Relaxed point defects in Lu3Al5O12 (Ia-3d)

Each is one defect in a periodic cell, named by the atoms that it adds and removes. Nearby atoms may have rearranged, and its site needn't be the most stable one. Unless it was free, the lattice is the bulk crystal's, which may come from another functional.

One O vacancy (Al40Lu24O95, charge +1, atomic moments summing to 0.4 μB), relaxed in r2SCAN:
159
Lattice="0 0 -11.8976 0 11.8976 0 11.8976 0 0" pbc="T T T"
Al 5.949 0.002 -11.892
Lu 2.986 1.491 -11.891
Al 8.925 1.486 -11.892
Al 2.975 4.46 -11.893
Lu 8.927 4.457 -11.893
Lu 2.983 7.434 -11.891
Al 8.924 7.431 -11.896
Lu 8.912 10.403 -11.884
O 11.289 10.125 -11.553
O 5.33 1.777 -11.537
O 6.579 4.167 -11.539
O 0.622 7.719 -11.54
O 7.725 0.36 -11.275
O 4.178 5.586 -11.276
O 10.126 6.3 -11.28
O 1.776 11.539 -11.291
O 9.548 2.611 -10.69
O 2.353 3.328 -10.692
O 8.304 8.561 -10.696
O 3.599 9.282 -10.698
Lu 0.001 2.978 -10.407
Al 5.956 2.971 -10.404
Al 0.005 8.924 -10.417
Lu 5.951 8.918 -10.409
O 11.543 0.627 -10.143
O 0.354 5.317 -10.12
O 6.313 6.565 -10.122
O 5.597 11.278 -10.117
O 9.276 10.699 -9.561
O 3.338 1.193 -9.544
O 8.578 4.747 -9.532
O 2.622 7.145 -9.542
O 7.156 2.349 -9.272
O 4.754 3.586 -9.272
O 10.702 8.308 -9.283
O 1.207 9.543 -9.289
Al 10.402 0.006 -8.967
Lu 1.504 11.886 -8.975
Lu 7.439 0 -8.92
Al 2.978 2.97 -8.918
Al 8.93 2.971 -8.915
Al 1.492 5.943 -8.928
Lu 4.468 5.948 -8.926
Al 7.442 5.95 -8.92
Lu 10.411 5.946 -8.926
Al 2.98 8.921 -8.923
Al 8.925 8.925 -8.92
Al 4.471 11.896 -8.915
O 1.203 2.329 -8.557
O 4.753 8.307 -8.561
O 7.155 9.55 -8.56
O 10.708 3.568 -8.538
O 9.303 1.196 -8.283
O 2.619 4.744 -8.3
O 8.572 7.152 -8.297
O 3.331 10.703 -8.296
O 11.538 11.266 -7.787
O 5.604 0.617 -7.717
O 6.312 5.329 -7.721
O 0.361 6.581 -7.735
Lu 0.008 8.895 -7.453
Al 0.02 2.952 -7.416
Lu 5.95 2.976 -7.432
Al 5.956 8.926 -7.433
O 3.584 2.608 -7.134
O 8.307 3.327 -7.139
O 2.349 8.571 -7.143
O 9.561 9.298 -7.144
O 10.126 5.604 -6.568
O 4.175 6.306 -6.569
O 1.754 0.343 -6.532
O 7.752 11.549 -6.543
O 0.618 4.197 -6.324
O 6.575 7.729 -6.3
O 5.335 10.127 -6.303
O 11.366 1.753 -6.205
Al 11.874 11.843 -6.105
Lu 2.987 4.465 -5.953
Al 8.922 4.474 -5.955
Al 0.006 5.976 -5.966
Lu 2.997 10.409 -5.954
Al 5.955 0.003 -5.942
Al 2.958 1.485 -5.934
Lu 8.912 1.5 -5.937
Al 5.952 5.952 -5.948
Al 2.977 7.437 -5.949
Lu 8.917 7.445 -5.95
Al 8.955 10.421 -5.932
O 6.577 1.776 -5.584
O 5.327 4.174 -5.59
O 11.284 7.737 -5.594
O 0.597 10.153 -5.588
O 4.171 0.362 -5.328
O 7.726 5.596 -5.326
O 1.776 6.308 -5.33
O 10.188 11.562 -5.306
O 9.552 3.347 -4.752
O 3.597 8.569 -4.751
O 2.299 2.599 -4.737
O 8.32 9.295 -4.741
Al 5.947 2.976 -4.459
Lu 11.879 3.138 -4.457
Lu 5.951 8.922 -4.459
Al 11.892 8.937 -4.46
O 11.541 5.354 -4.181
O 5.594 6.569 -4.171
O 6.3 11.279 -4.169
O 8.569 1.19 -3.601
O 3.327 4.749 -3.602
O 9.279 7.149 -3.593
O 2.617 10.702 -3.601
O 4.739 2.358 -3.336
O 7.153 3.587 -3.33
O 1.198 8.313 -3.338
O 10.691 9.549 -3.326
Lu 4.467 0.005 -2.973
Al 7.424 0.007 -2.973
Al 2.967 2.983 -2.973
Al 8.927 2.967 -2.981
Al 4.463 5.945 -2.975
Lu 7.436 5.943 -2.976
Lu 1.498 5.969 -2.966
Al 10.408 5.959 -2.969
Al 2.98 8.92 -2.973
Al 8.918 8.913 -2.968
Al 1.503 11.885 -2.954
Lu 10.363 11.857 -2.932
O 10.748 2.293 -2.672
O 1.189 3.623 -2.617
O 7.148 8.307 -2.617
O 4.748 9.547 -2.616
O 2.606 1.206 -2.359
O 9.301 4.734 -2.365
O 3.333 7.147 -2.356
O 8.56 10.706 -2.349
O 6.304 0.63 -1.773
O 5.592 5.321 -1.776
O 11.545 6.572 -1.776
O 0.338 11.287 -1.804
Al 0.005 2.956 -1.496
Lu 5.946 2.977 -1.485
Al 5.947 8.924 -1.486
Lu 11.896 8.9 -1.485
O 8.331 2.611 -1.209
O 3.587 3.329 -1.2
O 9.542 8.567 -1.197
O 2.35 9.285 -1.203
O 10.12 0.354 -0.626
O 1.778 5.592 -0.617
O 7.731 6.299 -0.628
O 4.174 11.545 -0.625
O 0.627 1.769 -0.362
O 11.276 4.159 -0.369
O 5.332 7.721 -0.357
O 6.571 10.125 -0.357
Al -0.001 0.006 -0.005
Al 0.003 5.94 0.001
Al 5.954 5.945 0.001
Al 2.983 10.408 -0.004

One interstitial Al atom (Al21Lu12O48, charge +1), loosely relaxed in r2SCAN:
81
Lattice="5.9488 5.9488 -5.9488 5.9488 5.9488 5.9488 5.9488 -5.9488 -5.9488" pbc="T T T"
O 11.306 -0.101 -10.002
Al 10.634 1.47 -9.533
Al 10.275 -0.79 -8.594
O 13.29 2.542 -8.516
O 9.433 0.861 -8.307
Al 11.879 2.962 -7.529
O 9.628 -2.245 -7.385
O 8.334 3.336 -7.148
O 7.72 -0.337 -6.543
O 11.294 1.782 -6.331
O 12.478 4.179 -6.338
O 6.538 -4.157 -6.158
Al 8.991 -1.402 -5.979
Lu 14.816 4.435 -5.988
Al 11.868 5.938 -5.953
Lu 8.956 1.499 -5.919
Al 8.927 4.483 -5.932
O 6.613 1.791 -5.601
O 10.171 -0.314 -5.31
O 7.707 5.601 -5.305
O 13.61 6.323 -5.348
O 8.509 -2.586 -4.806
O 14.182 2.531 -4.789
O 9.561 3.353 -4.754
Lu 6.335 -2.64 -4.458
Al 5.966 2.993 -4.485
Lu 11.875 2.993 -4.485
O 6.353 -0.463 -4.157
O 12.251 0.67 -4.163
O 11.523 5.336 -4.176
O 14.987 4.618 -3.755
O 8.602 1.245 -3.603
O 9.294 7.162 -3.608
O 4.748 2.441 -3.329
O 7.174 3.579 -3.346
O 13.135 8.315 -3.292
Al 14.756 2.929 -3.055
Lu 10.433 0.041 -2.959
Lu 4.49 0.088 -2.981
Al 8.939 3.006 -2.984
Al 10.391 5.949 -2.976
Lu 13.357 5.943 -3.008
Lu 7.383 6.005 -2.956
Al 7.486 0.079 -2.938
O 4.665 -2.16 -2.59
O 10.676 2.352 -2.587
O 13.036 3.539 -2.574
O 8.625 -1.131 -2.368
O 2.628 1.268 -2.282
O 9.257 4.769 -2.345
O 6.321 0.656 -1.757
O 11.536 6.572 -1.788
O 5.751 5.215 -1.644
Lu 11.886 8.88 -1.479
Lu 6.082 2.943 -1.448
Al 11.848 2.943 -1.426
O 8.341 2.639 -1.179
O 9.604 8.56 -1.2
O 4.151 -0.312 -0.596
O 10.112 0.365 -0.562
O 7.765 6.299 -0.623
O 11.262 4.201 -0.323
Lu 2.963 1.457 0.04
Al 8.87 1.465 -0.007
Lu 8.956 4.502 -0.012
Al 6.007 5.961 0.041
Al 11.909 6.011 -0.015
Al 8.949 7.435 -0.031
Al 11.86 11.803 0.026
O 11.268 10.029 0.241
O 5.291 1.826 0.349
O 6.663 4.158 0.428
O 10.157 6.343 0.626
O 9.443 2.493 1.339
Al 5.974 2.975 1.505
O 8.536 4.894 2.312
O 4.813 3.622 2.644
Al 3.098 3.005 2.999
Al 8.791 3.264 2.991
Al 7.421 6.058 2.999
O 6.331 5.394 4.193

One interstitial Al atom (Al21Lu12O48, charge +2, atomic moments summing to 0.6 μB), loosely relaxed in r2SCAN:
81
Lattice="5.9488 5.9488 -5.9488 5.9488 5.9488 5.9488 5.9488 -5.9488 -5.9488" pbc="T T T"
O 11.433 0.711 -9.984
Al 10.82 -0.918 -9.455
O 13.124 2.33 -8.578
O 10.758 3.272 -8.548
Al 10.87 1.315 -8.256
O 9.15 1.278 -8.212
O 11.474 -0.337 -7.784
Al 12.124 3.185 -7.422
O 8.25 3.391 -7.125
O 7.692 -0.363 -6.536
O 11.358 1.831 -6.499
O 6.556 -4.147 -6.281
O 12.577 4.277 -6.227
Al 8.957 -1.452 -5.992
Lu 14.827 4.497 -5.958
Lu 8.782 1.515 -5.889
Al 8.928 4.484 -5.93
O 6.542 1.802 -5.585
O 10.132 -0.274 -5.382
O 7.712 5.632 -5.304
O 13.668 6.38 -5.305
O 8.34 -2.59 -4.774
O 14.202 2.578 -4.777
O 9.586 3.321 -4.766
Lu 6.015 -2.87 -4.534
Al 5.984 2.946 -4.393
Lu 11.896 2.997 -4.445
O 12.246 0.626 -4.193
O 11.559 5.349 -4.17
O 6.261 -0.632 -4.139
O 15.099 4.686 -3.672
O 8.562 1.182 -3.597
O 9.319 7.164 -3.587
O 4.713 2.229 -3.378
O 7.27 3.532 -3.328
O 13.036 8.37 -3.336
Al 7.421 0.014 -2.972
Lu 10.392 0.001 -2.997
Lu 4.429 0.079 -2.987
Al 14.802 2.929 -2.99
Al 8.987 2.952 -2.956
Lu 7.579 5.915 -2.976
Al 10.466 5.974 -2.966
Lu 13.43 5.962 -2.973
O 10.715 2.319 -2.622
O 13.069 3.588 -2.622
O 9.348 4.752 -2.36
O 8.506 -1.218 -2.348
O 2.568 1.208 -2.322
O 6.301 0.638 -1.769
O 11.566 6.616 -1.77
Lu 5.986 2.92 -1.527
Al 11.885 2.978 -1.495
Lu 11.879 8.948 -1.493
O 8.347 2.619 -1.194
O 3.616 3.359 -1.25
O 9.56 8.605 -1.19
O 4.191 -0.369 -0.641
O 10.131 0.365 -0.594
O 7.74 6.292 -0.647
O 11.271 4.19 -0.381
Al 11.918 0.064 -0.058
Al 5.952 0.068 0.044
Lu 3 1.51 -0.015
Al 8.947 1.515 0.037
Lu 8.941 4.462 -0.012
Al 5.981 5.953 0.019
Al 11.876 5.961 -0.022
Al 8.935 7.436 -0.017
O 5.292 1.801 0.35
O 6.534 4.185 0.284
O 11.25 10.233 0.544
O 10.124 6.3 0.596
O 9.531 2.667 1.231
Al 5.915 3.016 1.456
O 8.586 4.777 2.384
O 4.736 3.653 2.598
Al 3.014 2.988 2.95
Al 8.804 3.024 2.969
Al 7.415 5.956 2.977
O 6.283 5.337 4.18

One Lu vacancy (Al20Lu11O48, charge -1, atomic moments summing to 1.7 μB), loosely relaxed in r2SCAN:
79
Lattice="5.9488 5.9488 -5.9488 5.9488 5.9488 5.9488 5.9488 -5.9488 -5.9488" pbc="T T T"
O 11.452 0.689 -10.188
Al 10.455 -0.001 -8.927
Al 14.851 2.969 -8.921
O 13.116 2.526 -8.572
O 9.297 1.193 -8.315
Al 11.9 2.988 -7.436
O 8.312 3.306 -7.155
O 7.729 -0.355 -6.586
O 6.563 -4.16 -6.323
O 11.271 1.777 -6.322
O 12.512 4.175 -6.285
Al 8.929 -1.489 -5.971
Lu 8.927 1.481 -5.954
Al 8.923 4.457 -5.966
Lu 14.877 4.465 -5.954
Al 5.972 5.942 -5.949
O 6.563 1.77 -5.621
O 7.708 5.594 -5.5
O 10.132 -0.366 -5.344
O 13.679 6.302 -5.321
O 8.309 -2.606 -4.772
O 14.261 2.641 -4.751
O 9.552 3.337 -4.761
Al 5.952 2.959 -4.47
Lu 11.893 2.976 -4.468
Lu 5.992 -2.987 -4.441
O 6.317 -0.604 -4.178
O 11.525 5.336 -4.172
O 12.224 0.645 -4.147
O 9.374 7.217 -3.663
O 8.598 1.172 -3.62
O 15.246 4.754 -3.592
O 4.739 2.351 -3.343
O 7.168 3.421 -3.334
O 13.09 8.292 -3.332
Al 2.979 -2.976 -2.977
Lu 4.463 -0.001 -2.979
Al 7.449 -0.001 -2.979
Lu 10.416 0 -2.978
Al 8.903 2.978 -2.986
Al 10.361 5.947 -2.978
Lu 13.384 5.947 -2.979
O 4.739 -2.354 -2.614
O 10.688 2.365 -2.614
O 13.089 3.603 -2.626
O 2.609 1.199 -2.373
O 8.598 -1.174 -2.338
O 9.374 4.678 -2.294
O 6.317 0.601 -1.779
O 11.525 6.558 -1.785
O 5.504 5.259 -1.717
Lu 5.992 2.984 -1.517
Al 11.892 2.991 -1.487
Lu 11.894 8.919 -1.49
O 8.309 2.604 -1.185
O 3.59 3.323 -1.214
O 9.552 8.557 -1.197
O 4.187 -0.367 -0.628
O 10.133 0.364 -0.611
O 7.707 6.301 -0.457
O 11.286 4.179 -0.347
Al 5.946 -0.002 -0.003
Lu 2.94 1.459 0.014
Al 8.929 1.487 0.014
Lu 8.887 4.488 -0.023
Al 11.894 5.948 -0.005
Al 5.971 5.954 -0.007
Al 8.922 7.438 0.009
O 5.338 1.767 0.339
O 6.563 4.158 0.366
O 11.273 10.118 0.364
O 10.135 6.313 0.619
O 9.539 2.625 1.205
Al 5.943 2.955 1.479
O 8.557 4.748 2.365
O 4.739 3.58 2.605
Al 7.426 5.948 2.971
Al 8.928 8.924 2.968
O 6.275 5.302 4.14

One Lu vacancy (Al20Lu11O48, charge +1, atomic moments summing to 1.7 μB), loosely relaxed in r2SCAN:
79
Lattice="5.9488 5.9488 -5.9488 5.9488 5.9488 5.9488 5.9488 -5.9488 -5.9488" pbc="T T T"
O 11.475 0.701 -10.179
Al 10.454 0.012 -8.932
Al 8.92 2.948 -8.902
O 13.122 2.537 -8.576
O 9.286 1.178 -8.29
Al 11.897 2.98 -7.432
O 8.307 3.313 -7.157
O 7.679 -0.355 -6.594
O 6.596 -4.151 -6.329
O 11.292 1.756 -6.331
O 12.524 4.161 -6.28
Al 5.974 -5.916 -5.956
Al 8.908 -1.47 -5.972
Lu 8.936 1.466 -6.01
Al 8.954 4.434 -5.965
Lu 14.869 4.463 -5.951
Al 11.89 5.926 -5.946
O 6.58 1.802 -5.616
O 7.724 5.584 -5.509
O 10.123 -0.355 -5.338
O 13.655 6.287 -5.304
O 8.289 -2.584 -4.783
O 9.545 3.262 -4.771
O 14.319 2.64 -4.737
Lu 5.984 -2.996 -4.451
Al 6.018 3.045 -4.529
Lu 11.937 2.95 -4.474
O 6.303 -0.634 -4.189
O 11.445 5.287 -4.169
O 12.25 0.645 -4.147
O 9.327 7.252 -3.714
O 8.534 1.171 -3.608
O 15.247 4.771 -3.597
O 4.961 2.496 -3.291
O 13.059 8.253 -3.289
O 7.488 3.929 -3.168
Al 10.222 5.936 -3.072
Al 8.913 -2.975 -2.989
Lu 4.485 -0.049 -2.951
Al 7.429 -0.046 -2.978
Lu 10.426 -0.043 -2.988
Al 9.024 2.787 -2.975
Al 3.021 3.019 -2.979
Lu 13.335 5.926 -2.968
O 4.738 -2.357 -2.608
O 10.732 2.354 -2.617
O 13.112 3.601 -2.624
O 8.808 4.63 -2.614
O 2.698 1.227 -2.407
O 8.596 -1.189 -2.341
O 6.325 0.592 -1.771
O 11.351 6.438 -1.786
O 5.5 5.241 -1.696
Al 11.915 2.997 -1.484
Lu 11.885 8.95 -1.504
Lu 6.037 2.949 -1.415
O 8.347 2.583 -1.191
O 3.632 3.363 -1.213
O 9.567 8.565 -1.2
O 4.193 -0.373 -0.626
O 10.132 0.359 -0.619
O 7.723 6.286 -0.454
O 11.183 4.159 -0.385
Lu 2.952 1.484 0.006
Al 8.927 1.46 0.036
Al 11.846 5.926 -0.006
Al 5.973 5.956 0.016
Al 8.95 7.439 0.006
Lu 8.867 4.46 0.11
O 5.35 1.763 0.346
O 6.571 4.151 0.404
O 11.315 10.171 0.355
O 10.128 6.315 0.684
O 9.505 2.597 1.239
Al 5.935 2.938 1.511
O 8.553 4.734 2.371
O 4.744 3.612 2.612
Al 7.464 5.981 2.977
O 6.305 5.331 4.141

One Lu vacancy (Al20Lu11O48, atomic moments summing to 2.6 μB), loosely relaxed in r2SCAN:
79
Lattice="5.9488 5.9488 -5.9488 5.9488 5.9488 5.9488 5.9488 -5.9488 -5.9488" pbc="T T T"
O 11.462 0.695 -10.189
Al 10.454 -0.001 -8.927
Al 8.931 2.968 -8.92
O 13.12 2.522 -8.576
O 9.301 1.19 -8.309
Al 11.897 2.984 -7.435
O 8.309 3.311 -7.153
O 7.726 -0.352 -6.583
O 6.567 -4.158 -6.321
O 11.277 1.773 -6.318
O 12.508 4.175 -6.29
Al 8.926 -1.483 -5.969
Lu 8.922 1.49 -5.956
Al 8.93 4.451 -5.963
Lu 14.872 4.457 -5.953
Al 11.892 5.943 -5.949
O 6.56 1.771 -5.615
O 7.7 5.597 -5.498
O 10.13 -0.361 -5.342
O 13.675 6.299 -5.323
O 8.31 -2.606 -4.773
O 14.259 2.635 -4.753
O 9.55 3.34 -4.75
Al 5.948 2.963 -4.471
Lu 11.897 2.982 -4.467
Lu 5.994 -2.968 -4.445
O 6.312 -0.609 -4.179
O 12.238 0.632 -4.152
O 11.52 5.331 -4.172
O 9.365 7.212 -3.676
O 8.594 1.17 -3.618
O 15.249 4.757 -3.598
O 4.742 2.351 -3.343
O 7.171 3.425 -3.331
O 13.096 8.292 -3.331
Al 8.909 -2.97 -2.975
Lu 4.458 -0.002 -2.979
Al 7.443 -0.001 -2.978
Lu 10.407 0 -2.979
Al 8.909 2.969 -2.982
Al 10.368 5.947 -2.979
Lu 13.382 5.948 -2.979
O 4.743 -2.354 -2.615
O 10.689 2.363 -2.614
O 13.096 3.603 -2.626
O 2.613 1.204 -2.367
O 8.594 -1.172 -2.339
O 9.365 4.683 -2.281
O 6.312 0.607 -1.777
O 11.52 6.563 -1.785
O 5.514 5.252 -1.717
Lu 5.994 2.966 -1.514
Al 11.897 2.989 -1.492
Lu 11.898 8.911 -1.49
O 8.309 2.604 -1.184
O 3.602 3.34 -1.218
O 9.55 8.555 -1.207
O 4.177 -0.362 -0.626
O 10.13 0.36 -0.614
O 7.7 6.299 -0.46
O 11.274 4.183 -0.362
Al 0.007 -0.002 -0.007
Lu 2.942 1.48 -0.012
Al 8.926 1.482 0.013
Lu 8.89 4.467 0.003
Al 5.956 5.949 -0.001
Al 11.892 5.952 -0.007
Al 8.93 7.445 0.005
O 5.326 1.764 0.354
O 6.567 4.156 0.364
O 11.277 10.122 0.36
O 10.126 6.308 0.618
O 9.551 2.608 1.209
Al 5.948 2.957 1.484
O 8.562 4.742 2.359
O 4.74 3.583 2.606
Al 7.442 5.948 2.97
Al 8.931 8.927 2.962
O 6.289 5.313 4.143

Lu in place of one Al atom (Al19Lu13O48, charge +2), loosely relaxed in r2SCAN:
80
Lattice="5.9488 5.9488 -5.9488 5.9488 5.9488 5.9488 5.9488 -5.9488 -5.9488" pbc="T T T"
O 11.077 0.723 -10.294
Al 14.865 2.97 -8.914
Al 10.27 -0.025 -8.83
O 13.045 2.307 -8.649
O 9.198 1.228 -8.285
Al 11.899 2.965 -7.465
O 8.284 3.419 -7.109
O 7.695 -0.386 -6.604
O 11.26 1.767 -6.38
O 12.539 4.143 -6.319
O 6.725 -3.973 -6.242
Al 11.92 0.033 -6.057
Al 8.892 -1.493 -5.986
Lu 8.882 1.493 -5.993
Al 11.912 5.93 -5.966
Al 9.087 4.429 -5.904
Lu 14.844 4.399 -5.857
O 6.601 1.734 -5.623
O 10.134 -0.357 -5.472
O 13.636 6.27 -5.32
O 7.993 5.569 -5.12
O 8.332 -2.529 -4.691
O 14.261 2.591 -4.745
O 9.624 3.252 -4.726
Lu 5.96 -2.797 -4.465
Al 5.955 2.874 -4.456
Lu 11.892 2.941 -4.489
O 12.268 0.674 -4.319
O 6.323 -0.604 -4.152
O 11.515 5.311 -4.199
O 8.575 1.158 -3.655
O 9.305 7.163 -3.552
O 15.181 4.709 -3.547
O 13.095 8.336 -3.359
Lu 10.395 -0.105 -3.322
O 4.737 2.321 -3.311
O 7.17 3.531 -3.338
Lu 4.453 0.021 -2.951
Al 8.956 2.887 -2.956
Al 10.415 5.928 -2.992
Lu 13.329 5.918 -2.97
Al 2.949 -2.887 -2.936
Al 7.462 0.005 -2.934
Al 2.947 2.94 -2.947
Lu 7.544 5.881 -2.914
O 13.061 3.599 -2.657
O 4.742 -2.31 -2.592
O 10.714 2.202 -2.531
O 9.308 4.7 -2.364
O 2.55 1.187 -2.329
O 8.657 -1.112 -2.236
O 5.632 5.383 -1.901
O 6.326 0.635 -1.767
O 11.523 6.562 -1.791
Lu 5.954 2.938 -1.506
Al 11.902 3.005 -1.491
Lu 11.817 8.809 -1.544
O 8.338 2.555 -1.167
O 3.606 3.319 -1.194
O 9.496 8.567 -1.221
O 7.754 6.31 -0.676
O 4.222 -0.336 -0.639
O 11.246 4.211 -0.387
Lu 0.271 -0.098 -0.198
Lu 8.959 4.5 -0.009
Al 11.898 5.954 -0.005
Al 8.934 7.433 -0.013
Lu 3.112 1.537 0.094
Al 8.756 1.619 0.239
O 6.559 4.2 0.294
O 11.206 9.941 0.329
O 10.189 0.491 0.4
O 5.37 1.777 0.354
O 10.143 6.332 0.611
O 9.505 2.777 1.266
Al 5.958 3.012 1.454
O 8.59 4.806 2.309
O 4.703 3.555 2.545
Al 7.44 5.99 2.809
O 6.223 5.199 3.809

Lu in place of one Al atom (Al19Lu13O48), loosely relaxed in r2SCAN:
80
Lattice="5.9488 5.9488 -5.9488 5.9488 5.9488 5.9488 5.9488 -5.9488 -5.9488" pbc="T T T"
O 11.509 0.605 -10.146
Al 10.411 -0.001 -8.925
O 13.034 2.373 -8.586
O 9.31 1.218 -8.32
Al 11.857 2.974 -7.45
O 8.318 3.323 -7.15
O 7.787 -0.341 -6.551
O 12.562 4.152 -6.38
O 6.554 -4.174 -6.301
O 11.246 1.794 -6.294
Al 8.964 -1.477 -5.95
Lu 14.877 4.447 -5.98
Al 8.913 4.462 -5.951
Al 6.008 0.027 -5.921
Al 11.889 0.011 -5.941
Lu 8.928 1.5 -5.922
O 6.613 1.794 -5.523
O 7.687 5.559 -5.353
O 13.736 6.288 -5.352
O 10.145 -0.349 -5.302
O 8.26 -2.547 -4.772
O 14.267 2.624 -4.752
O 9.525 3.388 -4.701
Lu 5.944 -2.947 -4.478
Al 5.909 2.973 -4.452
Lu 11.948 2.964 -4.475
O 11.785 5.195 -4.265
O 6.299 -0.614 -4.17
O 12.261 0.625 -4.168
O 9.037 7.232 -3.726
O 8.574 1.192 -3.591
O 15.258 4.729 -3.582
O 13.134 8.324 -3.366
O 4.728 2.324 -3.325
O 7.086 3.574 -3.317
Al 8.864 -2.946 -3.005
Lu 4.452 -0.001 -2.977
Al 7.437 -0.001 -2.977
Lu 10.421 -0.001 -2.977
Al 2.984 2.963 -2.965
Lu 7.339 5.948 -2.976
Lu 10.416 5.947 -2.978
Lu 13.473 5.948 -2.976
Al 8.864 2.944 -2.948
O 4.728 -2.326 -2.628
O 10.693 2.389 -2.621
O 13.134 3.571 -2.588
O 8.574 -1.194 -2.364
O 2.612 1.19 -2.351
O 9.037 4.664 -2.227
O 6.299 0.612 -1.784
O 5.56 5.341 -1.756
O 11.783 6.7 -1.689
Lu 5.945 2.945 -1.476
Al 11.907 2.974 -1.491
Lu 11.948 8.93 -1.479
O 9.524 8.509 -1.252
O 8.26 2.545 -1.182
O 3.626 3.316 -1.182
O 10.145 0.347 -0.651
O 4.179 -0.357 -0.587
O 7.687 6.336 -0.601
O 11.296 4.223 -0.415
Al 6.009 -0.03 -0.033
Lu 2.924 1.497 -0.01
Al 8.964 1.474 -0.004
Lu 8.874 4.449 0.005
Al 8.913 7.433 -0.002
O 6.554 4.172 0.348
O 11.246 10.101 0.34
O 5.347 1.723 0.411
O 10.128 6.304 0.582
O 9.575 2.63 1.177
Al 5.958 2.973 1.487
O 8.561 4.756 2.346
O 4.744 3.558 2.616
Al 8.932 2.983 2.96
Al 7.436 5.948 2.972
O 6.311 5.321 4.163
Al 5.94 5.936 5.936

Lu in place of one Al atom (Al19Lu13O48, charge -1, atomic moments summing to 0.6 μB), relaxed in r2SCAN:
80
Lattice="5.9488 5.9488 -5.9488 5.9488 5.9488 5.9488 5.9488 -5.9488 -5.9488" pbc="T T T"
O 11.508 0.606 -10.149
Al 10.414 0 -8.926
O 13.043 2.38 -8.58
O 9.318 1.222 -8.321
Al 11.862 2.976 -7.451
O 8.327 3.333 -7.152
O 7.788 -0.345 -6.548
O 12.563 4.156 -6.382
O 6.555 -4.174 -6.311
O 11.255 1.793 -6.301
Al 8.968 -1.475 -5.951
Lu 14.882 4.447 -5.979
Al 6.012 0.027 -5.921
Al 11.893 0.012 -5.941
Lu 8.933 1.502 -5.926
Al 8.92 4.466 -5.949
O 6.616 1.793 -5.521
O 7.688 5.558 -5.359
O 13.736 6.292 -5.356
O 10.151 -0.351 -5.307
O 8.266 -2.54 -4.77
O 14.276 2.617 -4.752
O 9.531 3.391 -4.7
Lu 5.95 -2.953 -4.479
Al 5.914 2.973 -4.454
Lu 11.945 2.972 -4.472
O 11.781 5.206 -4.27
O 6.309 -0.611 -4.173
O 12.271 0.625 -4.171
O 9.046 7.242 -3.725
O 8.573 1.195 -3.59
O 15.267 4.726 -3.583
O 13.14 8.329 -3.368
O 4.731 2.328 -3.33
O 7.094 3.57 -3.325
Al 2.988 -2.963 -2.989
Al 8.87 -2.944 -3.006
Lu 4.458 0 -2.978
Al 7.441 0 -2.977
Lu 10.425 0.001 -2.978
Al 2.988 2.963 -2.967
Lu 7.352 5.948 -2.977
Lu 10.416 5.95 -2.976
Lu 13.475 5.948 -2.978
Al 8.87 2.944 -2.949
O 4.731 -2.328 -2.626
O 10.692 2.383 -2.612
O 13.14 3.569 -2.587
O 8.573 -1.195 -2.364
O 2.615 1.193 -2.355
O 9.047 4.655 -2.23
O 6.309 0.61 -1.782
O 5.559 5.343 -1.754
O 11.784 6.693 -1.684
Lu 5.951 2.953 -1.477
Al 11.909 2.978 -1.494
Lu 11.947 8.926 -1.482
O 9.531 8.505 -1.256
O 8.265 2.539 -1.185
O 3.625 3.323 -1.186
O 4.187 -0.362 -0.594
O 10.151 0.352 -0.648
O 7.689 6.339 -0.597
O 11.299 4.225 -0.417
Al 6.01 -0.027 -0.033
Lu 2.929 1.497 -0.004
Al 8.967 1.474 -0.004
Lu 8.878 4.45 -0.002
Al 8.92 7.431 -0.006
O 11.254 10.104 0.345
O 5.35 1.725 0.409
O 6.555 4.175 0.356
O 10.137 6.311 0.588
O 9.573 2.625 1.18
Al 5.96 2.971 1.487
O 8.563 4.756 2.348
O 4.743 3.565 2.606
Al 7.441 5.949 2.971
O 6.322 5.325 4.165
Al 5.944 5.937 5.934

One interstitial O atom (Al20Lu12O49), loosely relaxed in r2SCAN:
81
Lattice="5.9488 5.9488 -5.9488 5.9488 5.9488 5.9488 5.9488 -5.9488 -5.9488" pbc="T T T"
O 11.301 0.057 -10.274
O 11.819 1.239 -9.45
Al 10.348 -0.049 -8.788
O 13.161 2.659 -8.465
O 9.252 1.206 -8.268
Al 11.869 3.043 -7.405
O 8.307 3.349 -7.148
O 7.718 -0.351 -6.562
O 11.273 1.792 -6.316
O 6.508 -4.176 -6.223
O 12.484 4.216 -6.242
Al 8.929 -1.472 -5.951
Al 11.902 0.009 -5.951
Al 8.923 4.475 -5.951
Lu 14.858 4.473 -5.955
Lu 8.911 1.508 -5.939
Al 11.892 5.972 -5.915
O 6.578 1.789 -5.593
O 10.123 -0.339 -5.336
O 7.691 5.583 -5.348
O 13.691 6.325 -5.313
O 14.242 2.622 -4.752
O 8.318 -2.578 -4.735
O 9.544 3.354 -4.743
Al 5.932 2.98 -4.471
Lu 6.028 -2.756 -4.429
Lu 11.897 2.987 -4.441
O 6.311 -0.528 -4.158
O 12.26 0.642 -4.197
O 11.526 5.365 -4.146
O 8.567 1.224 -3.602
O 9.217 7.145 -3.567
O 15.153 4.726 -3.505
O 4.741 2.374 -3.324
O 7.15 3.578 -3.332
O 13.113 8.313 -3.336
Al 2.991 -2.962 -2.973
Lu 10.403 0.016 -2.998
Al 8.937 2.964 -2.963
Al 14.842 2.969 -2.951
Lu 7.449 5.806 -2.967
Al 10.388 5.974 -2.957
Lu 13.361 5.959 -2.97
Al 8.934 -2.931 -2.944
Lu 4.447 0.036 -2.945
Al 7.449 0.042 -2.94
O 4.727 -2.268 -2.588
O 10.693 2.342 -2.605
O 13.065 3.566 -2.585
O 8.611 -1.127 -2.332
O 2.592 1.202 -2.341
O 9.308 4.731 -2.335
O 11.524 6.597 -1.768
O 6.302 0.635 -1.748
O 5.577 5.245 -1.725
Lu 5.938 2.956 -1.467
Al 11.869 2.961 -1.451
Lu 11.899 8.895 -1.505
O 8.31 2.621 -1.185
O 3.579 3.311 -1.173
O 9.563 8.573 -1.195
O 10.125 0.362 -0.676
O 7.72 6.304 -0.652
O 4.159 -0.317 -0.59
O 11.28 4.216 -0.361
Al 8.956 1.491 0.01
Lu 8.929 4.464 0.026
Al 11.889 5.99 -0.002
Al 8.907 7.448 -0.017
Lu 2.943 1.5 0.053
O 11.254 10.069 0.282
O 5.323 1.788 0.385
O 6.584 4.179 0.375
O 10.112 6.329 0.621
O 9.585 2.614 1.212
Al 5.961 2.987 1.498
O 8.571 4.763 2.333
O 4.751 3.595 2.616
Al 7.442 5.959 2.933
O 6.315 5.325 4.118
Al 5.954 5.905 5.818
